Relaxed structures from a DFT study of these cases:
- a single Al adatom on bare TiN(100)
- a 2-atom Al cluster on bare TiN(100)
- a 3-atom Al cluster on bare TiN(100)
- a 4-atom Al cluster on bare TiN(100)
- a 5-atom Al cluster on bare TiN(100)
- a 6-atom Al cluster on bare TiN(100)

They can include metastable forms and reference structures, such as a clean host or a free molecule. Learned potentials proposed many of the starting structures, and made any amorphous part.

A slab (AlN52Ti52), relaxed in r2SCAN+rVV10 with the first 52 atoms held:
105
Lattice="10.77 0 0 0 10.77 0 0 0 24.9" pbc="T T F"
N 0 0 2
Ti 2.071 0.414 2
N 4.142 0.828 2
Ti 6.214 1.243 2
N 8.285 1.657 2
Ti 10.356 2.071 2
N 1.657 2.485 2
Ti 3.728 2.9 2
N 5.799 3.314 2
Ti 7.87 3.728 2
N 9.942 4.142 2
Ti 1.243 4.556 2
N 3.314 4.971 2
Ti 5.385 5.385 2
N 7.456 5.799 2
Ti 9.527 6.214 2
N 0.828 6.628 2
Ti 2.9 7.042 2
N 4.971 7.456 2
Ti 7.042 7.87 2
N 9.113 8.285 2
Ti 0.414 8.699 2
N 2.485 9.113 2
Ti 4.556 9.527 2
N 6.628 9.942 2
Ti 8.699 10.356 2
Ti 0 0 4.112
N 2.071 0.414 4.112
Ti 4.142 0.828 4.112
N 6.214 1.243 4.112
Ti 8.285 1.657 4.112
N 10.356 2.071 4.112
Ti 1.657 2.485 4.112
N 3.728 2.9 4.112
Ti 5.799 3.314 4.112
N 7.87 3.728 4.112
Ti 9.942 4.142 4.112
N 1.243 4.556 4.112
Ti 3.314 4.971 4.112
N 5.385 5.385 4.112
Ti 7.456 5.799 4.112
N 9.527 6.214 4.112
Ti 0.828 6.628 4.112
N 2.9 7.042 4.112
Ti 4.971 7.456 4.112
N 7.042 7.87 4.112
Ti 9.113 8.285 4.112
N 0.414 8.699 4.112
Ti 2.485 9.113 4.112
N 4.556 9.527 4.112
Ti 6.628 9.942 4.112
N 8.699 10.356 4.112
Ti 2.069 0.414 6.219
N 4.143 0.83 6.238
Ti 6.221 1.238 6.226
Ti 10.351 2.064 6.226
N 1.657 2.486 6.239
Ti 3.728 2.902 6.224
N 5.799 3.314 6.239
Ti 7.87 3.726 6.219
N 9.943 4.142 6.238
Ti 1.245 4.557 6.224
N 3.314 4.971 6.236
Ti 5.383 5.385 6.224
N 7.455 5.8 6.238
Ti 9.528 6.216 6.219
N 0.829 6.628 6.239
Ti 2.9 7.04 6.224
N 4.971 7.456 6.239
Ti 7.046 7.878 6.226
Ti 0.407 8.703 6.226
N 2.485 9.111 6.238
Ti 4.559 9.527 6.219
N 0 0 6.267
N 8.285 1.657 6.266
N 9.113 8.285 6.267
N 6.628 9.942 6.267
Ti 8.699 10.356 6.316
Ti 4.136 0.836 8.234
Ti 1.658 2.495 8.235
Ti 5.79 3.315 8.235
Ti 9.949 4.149 8.234
Ti 3.314 4.971 8.235
Ti 7.448 5.793 8.234
Ti 0.838 6.626 8.235
Ti 4.969 7.446 8.235
Ti 2.492 9.105 8.234
Ti 0.056 0.007 8.304
Ti 8.278 1.712 8.304
Ti 9.12 8.229 8.304
Ti 6.572 9.935 8.304
N 8.698 10.357 8.329
N 2.072 0.416 8.397
N 6.189 1.257 8.358
N 10.37 2.096 8.358
N 3.729 2.903 8.388
N 7.869 3.729 8.397
N 1.246 4.556 8.388
N 5.382 5.386 8.389
N 9.529 6.212 8.397
N 2.899 7.039 8.388
N 7.027 7.846 8.358
N 0.439 8.684 8.358
N 4.555 9.525 8.397
Al 8.7 10.352 10.24

A slab (AlN52Ti52), relaxed in RPBE with the first 52 atoms held:
105
Lattice="10.77 0 0 0 10.77 0 0 0 24.9" pbc="T T F"
N 0 0 2
Ti 2.071 0.414 2
N 4.142 0.828 2
Ti 6.214 1.243 2
N 8.285 1.657 2
Ti 10.356 2.071 2
N 1.657 2.485 2
Ti 3.728 2.9 2
N 5.799 3.314 2
Ti 7.87 3.728 2
N 9.942 4.142 2
Ti 1.243 4.556 2
N 3.314 4.971 2
Ti 5.385 5.385 2
N 7.456 5.799 2
Ti 9.527 6.214 2
N 0.828 6.628 2
Ti 2.9 7.042 2
N 4.971 7.456 2
Ti 7.042 7.87 2
N 9.113 8.285 2
Ti 0.414 8.699 2
N 2.485 9.113 2
Ti 4.556 9.527 2
N 6.628 9.942 2
Ti 8.699 10.356 2
Ti 0 0 4.112
N 2.071 0.414 4.112
Ti 4.142 0.828 4.112
N 6.214 1.243 4.112
Ti 8.285 1.657 4.112
N 10.356 2.071 4.112
Ti 1.657 2.485 4.112
N 3.728 2.9 4.112
Ti 5.799 3.314 4.112
N 7.87 3.728 4.112
Ti 9.942 4.142 4.112
N 1.243 4.556 4.112
Ti 3.314 4.971 4.112
N 5.385 5.385 4.112
Ti 7.456 5.799 4.112
N 9.527 6.214 4.112
Ti 0.828 6.628 4.112
N 2.9 7.042 4.112
Ti 4.971 7.456 4.112
N 7.042 7.87 4.112
Ti 9.113 8.285 4.112
N 0.414 8.699 4.112
Ti 2.485 9.113 4.112
N 4.556 9.527 4.112
Ti 6.628 9.942 4.112
N 8.699 10.356 4.112
N -0.001 0 6.306
Ti 2.07 0.414 6.265
N 4.143 0.83 6.276
Ti 6.219 1.24 6.273
N 8.285 1.656 6.306
Ti 10.353 2.066 6.273
N 1.657 2.486 6.278
Ti 3.728 2.902 6.27
N 5.799 3.314 6.278
Ti 7.87 3.727 6.265
N 9.943 4.142 6.276
Ti 1.245 4.557 6.27
N 3.314 4.971 6.275
Ti 5.383 5.385 6.27
N 7.455 5.799 6.276
Ti 9.528 6.215 6.265
N 0.829 6.628 6.277
Ti 2.9 7.04 6.27
N 4.971 7.456 6.278
Ti 7.045 7.876 6.273
N 9.113 8.285 6.306
Ti 0.409 8.702 6.274
N 2.485 9.112 6.276
Ti 4.558 9.527 6.265
N 6.628 9.942 6.306
Ti 8.699 10.356 6.372
Ti 4.136 0.837 8.302
Ti 1.659 2.495 8.303
Ti 5.79 3.316 8.303
Ti 9.95 4.149 8.302
Ti 3.314 4.971 8.302
Ti 7.448 5.793 8.302
Ti 0.838 6.625 8.303
Ti 4.968 7.447 8.303
Ti 2.492 9.105 8.302
Ti 0.057 0.008 8.369
N 6.191 1.256 8.45
Ti 8.277 1.714 8.369
Ti 9.121 8.227 8.369
Ti 6.571 9.934 8.368
N 8.699 10.355 8.427
N 2.074 0.416 8.488
N 10.369 2.093 8.45
N 3.729 2.903 8.477
N 7.869 3.731 8.488
N 1.246 4.556 8.477
N 5.382 5.386 8.477
N 9.529 6.211 8.488
N 2.899 7.039 8.477
N 7.028 7.848 8.45
N 0.436 8.685 8.45
N 4.554 9.525 8.488
Al 8.698 10.357 10.38

A slab (AlN52Ti52), relaxed in PBEsol with the first 52 atoms held:
105
Lattice="10.77 0 0 0 10.77 0 0 0 24.9" pbc="T T F"
N 0 0 2
Ti 2.071 0.414 2
N 4.142 0.828 2
Ti 6.214 1.243 2
N 8.285 1.657 2
Ti 10.356 2.071 2
N 1.657 2.485 2
Ti 3.728 2.9 2
N 5.799 3.314 2
Ti 7.87 3.728 2
N 9.942 4.142 2
Ti 1.243 4.556 2
N 3.314 4.971 2
Ti 5.385 5.385 2
N 7.456 5.799 2
Ti 9.527 6.214 2
N 0.828 6.628 2
Ti 2.9 7.042 2
N 4.971 7.456 2
Ti 7.042 7.87 2
N 9.113 8.285 2
Ti 0.414 8.699 2
N 2.485 9.113 2
Ti 4.556 9.527 2
N 6.628 9.942 2
Ti 8.699 10.356 2
Ti 0 0 4.112
N 2.071 0.414 4.112
Ti 4.142 0.828 4.112
N 6.214 1.243 4.112
Ti 8.285 1.657 4.112
N 10.356 2.071 4.112
Ti 1.657 2.485 4.112
N 3.728 2.9 4.112
Ti 5.799 3.314 4.112
N 7.87 3.728 4.112
Ti 9.942 4.142 4.112
N 1.243 4.556 4.112
Ti 3.314 4.971 4.112
N 5.385 5.385 4.112
Ti 7.456 5.799 4.112
N 9.527 6.214 4.112
Ti 0.828 6.628 4.112
N 2.9 7.042 4.112
Ti 4.971 7.456 4.112
N 7.042 7.87 4.112
Ti 9.113 8.285 4.112
N 0.414 8.699 4.112
Ti 2.485 9.113 4.112
N 4.556 9.527 4.112
Ti 6.628 9.942 4.112
N 8.699 10.356 4.112
N 0.001 0 6.24
Ti 2.07 0.414 6.199
N 4.143 0.83 6.218
Ti 6.22 1.239 6.207
N 8.285 1.658 6.24
Ti 10.352 2.065 6.207
N 1.657 2.486 6.219
Ti 3.728 2.902 6.203
N 5.799 3.314 6.219
Ti 7.87 3.727 6.198
N 9.943 4.141 6.218
Ti 1.245 4.557 6.203
N 3.314 4.971 6.217
Ti 5.383 5.385 6.203
N 7.454 5.8 6.218
Ti 9.527 6.215 6.198
N 0.829 6.628 6.219
Ti 2.9 7.04 6.203
N 4.971 7.456 6.219
Ti 7.045 7.877 6.207
N 9.113 8.283 6.24
Ti 0.407 8.702 6.207
N 2.484 9.111 6.218
Ti 4.558 9.527 6.198
N 6.626 9.942 6.24
Ti 8.699 10.356 6.288
Ti 4.137 0.836 8.198
Ti 1.658 2.495 8.199
Ti 5.79 3.315 8.199
Ti 9.949 4.148 8.198
Ti 3.314 4.971 8.198
Ti 7.448 5.794 8.198
Ti 0.838 6.627 8.199
Ti 4.97 7.447 8.199
Ti 2.491 9.105 8.198
Ti 0.056 0.008 8.25
N 6.19 1.256 8.335
Ti 8.277 1.713 8.251
N 10.37 2.094 8.336
N 7.028 7.847 8.336
Ti 9.121 8.229 8.25
N 0.437 8.685 8.336
Ti 6.572 9.934 8.251
N 8.699 10.355 8.31
N 2.073 0.416 8.364
N 3.728 2.903 8.356
N 7.868 3.73 8.364
N 1.246 4.556 8.356
N 5.382 5.385 8.356
N 9.529 6.211 8.364
N 2.899 7.039 8.356
N 4.554 9.525 8.364
Al 8.699 10.359 10.218

A slab (Al2N52Ti52), relaxed in r2SCAN+rVV10 with the first 52 atoms held:
106
Lattice="10.77 0 0 0 10.77 0 0 0 24.9" pbc="T T F"
N 0 0 2
Ti 2.071 0.414 2
N 4.142 0.828 2
Ti 6.214 1.243 2
N 8.285 1.657 2
Ti 10.356 2.071 2
N 1.657 2.485 2
Ti 3.728 2.9 2
N 5.799 3.314 2
Ti 7.87 3.728 2
N 9.942 4.142 2
Ti 1.243 4.556 2
N 3.314 4.971 2
Ti 5.385 5.385 2
N 7.456 5.799 2
Ti 9.527 6.214 2
N 0.828 6.628 2
Ti 2.9 7.042 2
N 4.971 7.456 2
Ti 7.042 7.87 2
N 9.113 8.285 2
Ti 0.414 8.699 2
N 2.485 9.113 2
Ti 4.556 9.527 2
N 6.628 9.942 2
Ti 8.699 10.356 2
Ti 0 0 4.112
N 2.071 0.414 4.112
Ti 4.142 0.828 4.112
N 6.214 1.243 4.112
Ti 8.285 1.657 4.112
N 10.356 2.071 4.112
Ti 1.657 2.485 4.112
N 3.728 2.9 4.112
Ti 5.799 3.314 4.112
N 7.87 3.728 4.112
Ti 9.942 4.142 4.112
N 1.243 4.556 4.112
Ti 3.314 4.971 4.112
N 5.385 5.385 4.112
Ti 7.456 5.799 4.112
N 9.527 6.214 4.112
Ti 0.828 6.628 4.112
N 2.9 7.042 4.112
Ti 4.971 7.456 4.112
N 7.042 7.87 4.112
Ti 9.113 8.285 4.112
N 0.414 8.699 4.112
Ti 2.485 9.113 4.112
N 4.556 9.527 4.112
Ti 6.628 9.942 4.112
N 8.699 10.356 4.112
Ti 2.061 0.401 6.23
N 4.138 0.828 6.238
Ti 6.21 1.249 6.217
N 8.284 1.66 6.24
Ti 10.356 2.071 6.218
N 1.658 2.483 6.24
Ti 3.731 2.894 6.217
N 5.803 3.315 6.238
Ti 7.88 3.742 6.23
Ti 1.234 4.559 6.221
N 3.318 4.967 6.234
Ti 5.396 5.382 6.216
Ti 2.894 7.047 6.221
N 4.971 7.456 6.238
Ti 7.048 7.865 6.221
Ti 4.546 9.531 6.216
N 6.623 9.945 6.234
Ti 8.707 10.354 6.221
N 9.943 4.145 6.269
N 7.46 5.803 6.269
Ti 9.534 6.223 6.296
N 0.83 6.626 6.251
N 9.112 8.287 6.251
Ti 0.408 8.69 6.296
N 2.481 9.11 6.269
N 10.768 10.768 6.269
Ti 4.137 0.836 8.235
Ti 8.272 1.653 8.237
Ti 1.669 2.49 8.237
Ti 5.804 3.306 8.235
Ti 3.344 4.955 8.228
Ti 4.971 7.456 8.234
Ti 6.598 9.958 8.228
Ti 10.766 0.051 8.308
Ti 9.946 4.092 8.308
Ti 7.414 5.79 8.31
N 9.541 6.232 8.321
Ti 0.918 6.564 8.305
Ti 9.024 8.348 8.305
N 0.401 8.681 8.321
Ti 2.528 9.122 8.31
N 2.079 0.425 8.361
N 6.207 1.25 8.384
N 10.356 2.071 8.413
N 3.734 2.893 8.384
N 7.862 3.718 8.361
N 1.278 4.538 8.363
N 5.392 5.38 8.397
N 2.928 7.02 8.364
N 7.014 7.892 8.364
N 4.549 9.532 8.396
N 8.663 10.374 8.363
Al 9.589 6.305 10.257
Al 0.352 8.608 10.257

A slab (Al2N52Ti52), relaxed in RPBE with the first 52 atoms held:
106
Lattice="10.77 0 0 0 10.77 0 0 0 24.9" pbc="T T F"
N 0 0 2
Ti 2.071 0.414 2
N 4.142 0.828 2
Ti 6.214 1.243 2
N 8.285 1.657 2
Ti 10.356 2.071 2
N 1.657 2.485 2
Ti 3.728 2.9 2
N 5.799 3.314 2
Ti 7.87 3.728 2
N 9.942 4.142 2
Ti 1.243 4.556 2
N 3.314 4.971 2
Ti 5.385 5.385 2
N 7.456 5.799 2
Ti 9.527 6.214 2
N 0.828 6.628 2
Ti 2.9 7.042 2
N 4.971 7.456 2
Ti 7.042 7.87 2
N 9.113 8.285 2
Ti 0.414 8.699 2
N 2.485 9.113 2
Ti 4.556 9.527 2
N 6.628 9.942 2
Ti 8.699 10.356 2
Ti 0 0 4.112
N 2.071 0.414 4.112
Ti 4.142 0.828 4.112
N 6.214 1.243 4.112
Ti 8.285 1.657 4.112
N 10.356 2.071 4.112
Ti 1.657 2.485 4.112
N 3.728 2.9 4.112
Ti 5.799 3.314 4.112
N 7.87 3.728 4.112
Ti 9.942 4.142 4.112
N 1.243 4.556 4.112
Ti 3.314 4.971 4.112
N 5.385 5.385 4.112
Ti 7.456 5.799 4.112
N 9.527 6.214 4.112
Ti 0.828 6.628 4.112
N 2.9 7.042 4.112
Ti 4.971 7.456 4.112
N 7.042 7.87 4.112
Ti 9.113 8.285 4.112
N 0.414 8.699 4.112
Ti 2.485 9.113 4.112
N 4.556 9.527 4.112
Ti 6.628 9.942 4.112
N 8.699 10.356 4.112
Ti 2.063 0.402 6.277
N 4.139 0.828 6.275
Ti 6.21 1.248 6.263
N 8.284 1.66 6.277
Ti 10.356 2.071 6.262
N 1.658 2.482 6.277
Ti 3.731 2.894 6.263
N 5.803 3.315 6.275
Ti 7.878 3.741 6.277
N 9.943 4.145 6.309
Ti 1.236 4.557 6.268
N 3.318 4.967 6.271
Ti 5.394 5.381 6.261
N 7.46 5.803 6.309
Ti 9.533 6.223 6.35
N 0.83 6.626 6.294
Ti 2.895 7.046 6.267
N 4.971 7.456 6.275
Ti 7.046 7.866 6.267
N 9.112 8.287 6.294
N 2.482 9.109 6.309
Ti 4.547 9.531 6.261
N 6.624 9.945 6.271
Ti 8.706 10.355 6.268
N 10.769 10.767 6.309
Ti 0.408 8.69 6.35
Ti 4.138 0.836 8.301
Ti 8.272 1.653 8.303
Ti 1.669 2.489 8.303
Ti 5.803 3.306 8.302
Ti 3.343 4.954 8.294
Ti 4.971 7.456 8.3
Ti 6.598 9.958 8.294
Ti 10.767 0.052 8.375
Ti 9.945 4.09 8.375
Ti 7.411 5.789 8.377
N 9.539 6.23 8.411
Ti 0.917 6.564 8.373
Ti 9.024 8.348 8.373
N 0.402 8.683 8.411
Ti 2.53 9.123 8.377
N 2.079 0.423 8.452
N 6.208 1.25 8.472
N 10.356 2.071 8.504
N 3.733 2.892 8.472
N 7.863 3.719 8.452
N 1.275 4.539 8.454
N 5.391 5.38 8.486
N 2.926 7.023 8.456
N 7.016 7.89 8.456
N 4.551 9.532 8.486
N 8.666 10.373 8.454
Al 9.583 6.297 10.389
Al 0.357 8.614 10.389

A slab (Al2N52Ti52), relaxed in PBEsol with the first 52 atoms held:
106
Lattice="10.77 0 0 0 10.77 0 0 0 24.9" pbc="T T F"
N 0 0 2
Ti 2.071 0.414 2
N 4.142 0.828 2
Ti 6.214 1.243 2
N 8.285 1.657 2
Ti 10.356 2.071 2
N 1.657 2.485 2
Ti 3.728 2.9 2
N 5.799 3.314 2
Ti 7.87 3.728 2
N 9.942 4.142 2
Ti 1.243 4.556 2
N 3.314 4.971 2
Ti 5.385 5.385 2
N 7.456 5.799 2
Ti 9.527 6.214 2
N 0.828 6.628 2
Ti 2.9 7.042 2
N 4.971 7.456 2
Ti 7.042 7.87 2
N 9.113 8.285 2
Ti 0.414 8.699 2
N 2.485 9.113 2
Ti 4.556 9.527 2
N 6.628 9.942 2
Ti 8.699 10.356 2
Ti 0 0 4.112
N 2.071 0.414 4.112
Ti 4.142 0.828 4.112
N 6.214 1.243 4.112
Ti 8.285 1.657 4.112
N 10.356 2.071 4.112
Ti 1.657 2.485 4.112
N 3.728 2.9 4.112
Ti 5.799 3.314 4.112
N 7.87 3.728 4.112
Ti 9.942 4.142 4.112
N 1.243 4.556 4.112
Ti 3.314 4.971 4.112
N 5.385 5.385 4.112
Ti 7.456 5.799 4.112
N 9.527 6.214 4.112
Ti 0.828 6.628 4.112
N 2.9 7.042 4.112
Ti 4.971 7.456 4.112
N 7.042 7.87 4.112
Ti 9.113 8.285 4.112
N 0.414 8.699 4.112
Ti 2.485 9.113 4.112
N 4.556 9.527 4.112
Ti 6.628 9.942 4.112
N 8.699 10.356 4.112
Ti 2.062 0.4 6.209
N 4.138 0.828 6.218
Ti 6.211 1.248 6.198
N 8.284 1.661 6.22
Ti 10.356 2.071 6.197
N 1.658 2.482 6.22
Ti 3.731 2.894 6.198
N 5.803 3.315 6.218
Ti 7.879 3.742 6.209
N 9.943 4.144 6.244
Ti 1.234 4.556 6.202
N 3.317 4.967 6.214
Ti 5.395 5.382 6.196
N 7.459 5.803 6.245
N 0.832 6.624 6.229
Ti 2.895 7.047 6.201
N 4.971 7.456 6.219
Ti 7.046 7.866 6.201
N 9.11 8.289 6.229
N 2.483 9.11 6.245
Ti 4.546 9.53 6.196
N 6.624 9.945 6.214
Ti 8.707 10.356 6.202
N 10.769 10.768 6.244
Ti 9.534 6.224 6.273
Ti 0.408 8.688 6.273
Ti 4.137 0.836 8.198
Ti 8.272 1.653 8.201
Ti 1.669 2.489 8.201
Ti 5.804 3.306 8.198
Ti 3.343 4.955 8.192
Ti 4.971 7.456 8.199
Ti 6.599 9.958 8.192
Ti 10.766 0.052 8.258
N 2.079 0.423 8.338
N 7.863 3.719 8.338
Ti 9.946 4.09 8.257
N 1.276 4.538 8.34
Ti 7.411 5.79 8.259
N 9.541 6.233 8.297
Ti 0.92 6.563 8.251
N 2.927 7.023 8.341
N 7.015 7.89 8.341
Ti 9.021 8.35 8.251
N 0.4 8.679 8.297
Ti 2.53 9.123 8.259
N 8.665 10.374 8.34
N 6.207 1.25 8.351
N 10.356 2.071 8.378
N 3.734 2.893 8.351
N 5.391 5.38 8.363
N 4.55 9.533 8.363
Al 9.589 6.305 10.228
Al 0.352 8.608 10.228

A slab (Al3N52Ti52), relaxed in r2SCAN+rVV10 with the first 52 atoms held:
107
Lattice="10.77 0 0 0 10.77 0 0 0 24.9" pbc="T T F"
N 0 0 2
Ti 2.071 0.414 2
N 4.142 0.828 2
Ti 6.214 1.243 2
N 8.285 1.657 2
Ti 10.356 2.071 2
N 1.657 2.485 2
Ti 3.728 2.9 2
N 5.799 3.314 2
Ti 7.87 3.728 2
N 9.942 4.142 2
Ti 1.243 4.556 2
N 3.314 4.971 2
Ti 5.385 5.385 2
N 7.456 5.799 2
Ti 9.527 6.214 2
N 0.828 6.628 2
Ti 2.9 7.042 2
N 4.971 7.456 2
Ti 7.042 7.87 2
N 9.113 8.285 2
Ti 0.414 8.699 2
N 2.485 9.113 2
Ti 4.556 9.527 2
N 6.628 9.942 2
Ti 8.699 10.356 2
Ti 0 0 4.112
N 2.071 0.414 4.112
Ti 4.142 0.828 4.112
N 6.214 1.243 4.112
Ti 8.285 1.657 4.112
N 10.356 2.071 4.112
Ti 1.657 2.485 4.112
N 3.728 2.9 4.112
Ti 5.799 3.314 4.112
N 7.87 3.728 4.112
Ti 9.942 4.142 4.112
N 1.243 4.556 4.112
Ti 3.314 4.971 4.112
N 5.385 5.385 4.112
Ti 7.456 5.799 4.112
N 9.527 6.214 4.112
Ti 0.828 6.628 4.112
N 2.9 7.042 4.112
Ti 4.971 7.456 4.112
N 7.042 7.87 4.112
Ti 9.113 8.285 4.112
N 0.414 8.699 4.112
Ti 2.485 9.113 4.112
N 4.556 9.527 4.112
Ti 6.628 9.942 4.112
N 8.699 10.356 4.112
Ti 2.063 0.414 6.22
N 4.138 0.831 6.235
Ti 6.208 1.244 6.213
N 8.283 1.654 6.236
Ti 10.361 2.073 6.222
Ti 3.718 2.902 6.219
N 5.8 3.314 6.237
Ti 7.877 3.739 6.223
Ti 5.389 5.382 6.217
N 0.833 6.627 6.232
Ti 2.901 7.04 6.216
N 4.974 7.457 6.239
Ti 7.052 7.864 6.224
Ti 4.548 9.531 6.212
N 6.625 9.942 6.232
Ti 8.706 10.348 6.22
N 1.653 2.488 6.268
N 9.943 4.143 6.258
Ti 1.237 4.562 6.297
N 3.317 4.969 6.261
N 7.46 5.8 6.266
Ti 9.536 6.216 6.285
N 9.116 8.285 6.257
Ti 0.413 8.69 6.295
N 2.486 9.115 6.263
N 10.769 10.766 6.267
Ti 4.145 0.838 8.232
Ti 8.266 1.633 8.231
Ti 5.808 3.3 8.234
Ti 4.973 7.464 8.236
Ti 6.602 9.951 8.227
Ti 10.762 0.039 8.309
Ti 1.67 2.453 8.31
Ti 9.879 4.061 8.31
N 1.237 4.564 8.333
Ti 3.383 4.967 8.299
Ti 7.406 5.792 8.296
N 9.55 6.216 8.325
Ti 0.937 6.647 8.279
N 2.943 7.053 8.342
Ti 9.03 8.335 8.311
N 0.407 8.689 8.332
Ti 2.538 9.142 8.301
N 2.083 0.431 8.369
N 6.205 1.243 8.38
N 10.332 2.048 8.383
N 3.745 2.889 8.353
N 7.854 3.708 8.371
N 5.393 5.382 8.412
N 7.025 7.883 8.372
N 4.559 9.535 8.393
N 8.662 10.363 8.365
Al 1.208 4.576 10.278
Al 9.74 6.253 10.259
Al 0.392 8.662 10.278

A slab (Al3N52Ti52), relaxed in r2SCAN+rVV10 with the first 52 atoms held:
107
Lattice="10.77 0 0 0 10.77 0 0 0 24.9" pbc="T T F"
N 0 0 2
Ti 2.071 0.414 2
N 4.142 0.828 2
Ti 6.214 1.243 2
N 8.285 1.657 2
Ti 10.356 2.071 2
N 1.657 2.485 2
Ti 3.728 2.9 2
N 5.799 3.314 2
Ti 7.87 3.728 2
N 9.942 4.142 2
Ti 1.243 4.556 2
N 3.314 4.971 2
Ti 5.385 5.385 2
N 7.456 5.799 2
Ti 9.527 6.214 2
N 0.828 6.628 2
Ti 2.9 7.042 2
N 4.971 7.456 2
Ti 7.042 7.87 2
N 9.113 8.285 2
Ti 0.414 8.699 2
N 2.485 9.113 2
Ti 4.556 9.527 2
N 6.628 9.942 2
Ti 8.699 10.356 2
Ti 0 0 4.112
N 2.071 0.414 4.112
Ti 4.142 0.828 4.112
N 6.214 1.243 4.112
Ti 8.285 1.657 4.112
N 10.356 2.071 4.112
Ti 1.657 2.485 4.112
N 3.728 2.9 4.112
Ti 5.799 3.314 4.112
N 7.87 3.728 4.112
Ti 9.942 4.142 4.112
N 1.243 4.556 4.112
Ti 3.314 4.971 4.112
N 5.385 5.385 4.112
Ti 7.456 5.799 4.112
N 9.527 6.214 4.112
Ti 0.828 6.628 4.112
N 2.9 7.042 4.112
Ti 4.971 7.456 4.112
N 7.042 7.87 4.112
Ti 9.113 8.285 4.112
N 0.414 8.699 4.112
Ti 2.485 9.113 4.112
N 4.556 9.527 4.112
Ti 6.628 9.942 4.112
N 8.699 10.356 4.112
Ti 6.202 1.252 6.215
N 8.279 1.66 6.233
Ti 10.358 2.073 6.211
Ti 7.854 3.737 6.212
N 9.935 4.152 6.235
Ti 1.249 4.564 6.222
Ti 5.376 5.364 6.223
N 7.456 5.799 6.238
Ti 9.537 6.235 6.223
Ti 2.893 7.034 6.222
N 4.977 7.447 6.235
Ti 7.058 7.862 6.212
Ti 4.555 9.526 6.211
N 6.633 9.938 6.233
Ti 8.71 10.346 6.215
N 0 0.004 6.252
Ti 2.071 0.414 6.28
N 4.143 0.824 6.252
N 1.654 2.489 6.253
Ti 3.718 2.885 6.304
N 5.791 3.307 6.267
N 3.312 4.963 6.27
N 0.831 6.635 6.27
N 9.121 8.291 6.267
Ti 0.425 8.713 6.304
N 2.488 9.109 6.253
Ti 8.262 1.667 8.226
Ti 9.909 4.154 8.229
Ti 7.456 5.799 8.236
Ti 5.004 7.445 8.229
Ti 6.65 9.932 8.226
Ti 10.686 0.072 8.299
N 2.071 0.414 8.302
Ti 4.226 0.756 8.299
Ti 1.564 2.552 8.3
N 3.702 2.86 8.344
Ti 5.834 3.318 8.311
Ti 3.317 5.012 8.311
Ti 0.825 6.586 8.311
Ti 9.078 8.28 8.311
N 0.44 8.739 8.343
Ti 2.578 9.046 8.3
N 6.232 1.222 8.364
N 10.313 2.099 8.367
N 7.856 3.737 8.394
N 1.206 4.573 8.385
N 5.395 5.384 8.361
N 9.517 6.214 8.361
N 2.936 7.026 8.385
N 7.057 7.861 8.394
N 4.599 9.5 8.367
N 8.681 10.377 8.364
Al 2.071 0.415 10.223
Al 3.666 2.785 10.288
Al 0.479 8.811 10.288

A slab (Al3N52Ti52), relaxed in r2SCAN+rVV10 with the first 52 atoms held:
107
Lattice="10.77 0 0 0 10.77 0 0 0 24.9" pbc="T T F"
N 0 0 2
Ti 2.071 0.414 2
N 4.142 0.828 2
Ti 6.214 1.243 2
N 8.285 1.657 2
Ti 10.356 2.071 2
N 1.657 2.485 2
Ti 3.728 2.9 2
N 5.799 3.314 2
Ti 7.87 3.728 2
N 9.942 4.142 2
Ti 1.243 4.556 2
N 3.314 4.971 2
Ti 5.385 5.385 2
N 7.456 5.799 2
Ti 9.527 6.214 2
N 0.828 6.628 2
Ti 2.9 7.042 2
N 4.971 7.456 2
Ti 7.042 7.87 2
N 9.113 8.285 2
Ti 0.414 8.699 2
N 2.485 9.113 2
Ti 4.556 9.527 2
N 6.628 9.942 2
Ti 8.699 10.356 2
Ti 0 0 4.112
N 2.071 0.414 4.112
Ti 4.142 0.828 4.112
N 6.214 1.243 4.112
Ti 8.285 1.657 4.112
N 10.356 2.071 4.112
Ti 1.657 2.485 4.112
N 3.728 2.9 4.112
Ti 5.799 3.314 4.112
N 7.87 3.728 4.112
Ti 9.942 4.142 4.112
N 1.243 4.556 4.112
Ti 3.314 4.971 4.112
N 5.385 5.385 4.112
Ti 7.456 5.799 4.112
N 9.527 6.214 4.112
Ti 0.828 6.628 4.112
N 2.9 7.042 4.112
Ti 4.971 7.456 4.112
N 7.042 7.87 4.112
Ti 9.113 8.285 4.112
N 0.414 8.699 4.112
Ti 2.485 9.113 4.112
N 4.556 9.527 4.112
Ti 6.628 9.942 4.112
N 8.699 10.356 4.112
Ti 2.067 0.405 6.223
N 4.142 0.829 6.237
Ti 6.222 1.24 6.219
Ti 10.351 2.07 6.221
N 1.659 2.488 6.236
Ti 3.734 2.898 6.213
N 5.804 3.312 6.236
Ti 7.878 3.729 6.218
Ti 1.236 4.564 6.219
N 3.317 4.97 6.232
Ti 5.393 5.381 6.212
Ti 2.891 7.048 6.222
N 4.968 7.456 6.238
Ti 7.04 7.872 6.217
N 9.109 8.285 6.231
Ti 4.553 9.53 6.217
N 10.768 0 6.257
N 8.288 1.654 6.266
N 9.943 4.146 6.266
N 7.456 5.798 6.262
Ti 9.528 6.222 6.294
N 0.825 6.627 6.255
Ti 0.406 8.697 6.282
N 2.482 9.112 6.265
N 6.625 9.943 6.261
Ti 8.704 10.35 6.296
Ti 4.136 0.841 8.234
Ti 1.676 2.508 8.23
Ti 5.796 3.306 8.232
Ti 3.339 4.961 8.227
Ti 4.968 7.449 8.235
Ti 0.06 0.082 8.308
Ti 8.27 1.689 8.306
Ti 9.95 4.103 8.307
Ti 7.403 5.773 8.299
N 9.534 6.222 8.331
Ti 0.912 6.577 8.308
N 6.998 7.859 8.339
Ti 9.009 8.266 8.278
N 0.391 8.696 8.323
Ti 2.534 9.122 8.295
Ti 6.561 9.943 8.299
N 8.705 10.35 8.333
N 2.087 0.435 8.368
N 6.197 1.254 8.351
N 10.379 2.094 8.381
N 3.737 2.9 8.379
N 7.859 3.711 8.367
N 1.28 4.549 8.363
N 5.383 5.378 8.393
N 2.917 7.03 8.369
N 4.548 9.53 8.412
Al 9.556 6.25 10.277
Al 0.206 8.661 10.258
Al 8.733 10.333 10.278
